Relaxed structures: In0.9375Al0.0625As/InP on InP(001)

Each layer is strained to the substrate's lattice, and an alloy is one quasirandom cell.

A superlattice of the two layers (AlAs24In47P24), relaxed in r2SCAN:
96
Lattice="8.3226 0 0 0 8.3226 0 0 0 36.3987" pbc="T T T"
In 0.004 0.002 0.779
In 4.158 0.002 0.779
In 0.004 4.159 0.779
In 4.158 4.159 0.779
As 6.242 0.005 2.343
As 6.242 4.156 2.343
As 2.081 0.012 2.361
As 2.081 4.149 2.361
In 6.242 2.081 3.92
In 2.081 6.242 3.913
In 6.242 6.242 3.903
In 2.081 2.081 3.956
As 4.182 2.081 5.519
As 8.302 2.081 5.519
As 4.167 6.242 5.476
As 8.318 6.242 5.476
In 4.189 4.181 7.071
In 8.295 4.181 7.071
In 4.189 8.303 7.071
In 8.295 8.303 7.071
As 2.081 0 8.597
As 2.081 4.162 8.597
As 6.242 4.264 8.697
As 6.242 8.22 8.697
In 2.081 2.081 10.159
In 6.242 2.081 10.155
In 2.081 6.242 10.162
Al 6.242 6.242 10.16
As 4.264 6.242 11.622
As 8.22 6.242 11.622
As -0.001 2.081 11.721
As 4.162 2.081 11.721
In 4.18 4.189 13.248
In 8.304 4.189 13.248
In 4.18 8.295 13.248
In 8.304 8.295 13.248
As 2.081 4.183 14.801
As 6.242 4.168 14.842
As 2.081 8.301 14.801
As 6.242 8.316 14.842
In 2.081 2.081 16.361
In 6.242 2.081 16.403
In 2.081 6.242 16.401
In 6.242 6.242 16.417
As 0.012 2.081 17.957
As 4.149 2.081 17.957
As 0.005 6.242 17.977
As 4.157 6.242 17.977
In 0.004 0.005 19.54
In 4.157 0.005 19.54
In 0.004 4.157 19.54
In 4.157 4.157 19.54
P 2.081 0.002 21.015
P 6.242 0.003 21.007
P 2.081 4.159 21.015
P 6.242 4.158 21.007
In 2.081 2.081 22.487
In 6.242 2.081 22.482
In 2.081 6.242 22.483
In 6.242 6.242 22.477
P 4.163 6.242 23.95
P 4.162 2.081 23.953
P 8.322 2.081 23.953
P 8.321 6.242 23.95
In -0.001 -0.001 25.42
In 4.162 -0.001 25.42
In -0.001 4.162 25.42
In 4.162 4.162 25.42
P 2.081 0 26.889
P 6.242 0 26.89
P 2.081 4.162 26.889
P 6.242 4.162 26.89
In 2.081 2.081 28.358
In 6.242 2.081 28.358
In 2.081 6.242 28.358
In 6.242 6.242 28.358
P 0 2.081 29.827
P 4.161 2.081 29.827
P 0 6.242 29.827
P 4.161 6.242 29.827
In -0.001 0 31.296
In 4.162 0 31.296
In -0.001 4.162 31.296
In 4.162 4.162 31.296
P 2.081 0 32.764
P 6.242 0 32.767
P 2.081 4.161 32.764
P 6.242 4.161 32.767
In 2.081 2.081 34.233
In 6.242 2.081 34.236
In 2.081 6.242 34.231
In 6.242 6.242 34.236
P 0.002 2.081 35.704
P 4.16 2.081 35.704
P 0.003 6.242 35.708
P 4.158 6.242 35.708
